Relaxed structures: NaTa0.25Nb0.75O3/SrTiO3 on NaTa0.25Nb0.75O3(001)

Each layer is strained to the substrate's lattice, and an alloy is one ordered cell. In a superlattice, the layers' middles were held while the interfaces relaxed.

Bulk SrTiO3, strained in its (001) plane, started from a⁻a⁻c⁺ tilts (SrTiO3), relaxed in r2SCAN:
{"group": "Imma", "cell": {"a": 5.492, "b": 7.836, "c": 5.492}, "sites": [["O", "4e", 0, 0.25, 0.0217], ["O", "8g", 0.25, 0.011, 0.75], ["Sr", "4e", 0, 0.25, 0.5007], ["Ti", "4a", 0, 0, 0]]}
